Relaxed crystal structures

SrIr6Sb4 (P-6m2), relaxed in r2SCAN:
{"group": "P-6m2", "cell": {"a": 7.598, "c": 4.104}, "sites": [["Sr", "1a", 0, 0, 0], ["Ir", "3j", 0.5358, 0.4642, 0], ["Ir", "3k", 0.2032, 0.7968, 0.5], ["Sb", "1c", "1/3", "2/3", 0], ["Sb", "3k", 0.8101, 0.1899, 0.5]]}

Rh6BeAs4 (P-6m2), relaxed in r2SCAN:
{"group": "P-6m2", "cell": {"a": 7.241, "c": 3.659}, "sites": [["Be", "1b", 0, 0, 0.5], ["Rh", "3j", 0.5351, 0.4649, 0], ["Rh", "3k", 0.1943, 0.8057, 0.5], ["As", "1c", "1/3", "2/3", 0], ["As", "3k", 0.8126, 0.1874, 0.5]]}

MgRh6As4 (R-3m), relaxed in r2SCAN:
{"group": "R-3m", "cell": {"a": 8.24, "c": 9.539}, "sites": [["Mg", "3b", 0, 0, 0.5], ["Rh", "18h", 0.17, 0.83, 0.5867], ["As", "3a", 0, 0, 0], ["As", "9e", 0.5, 0, 0]]}
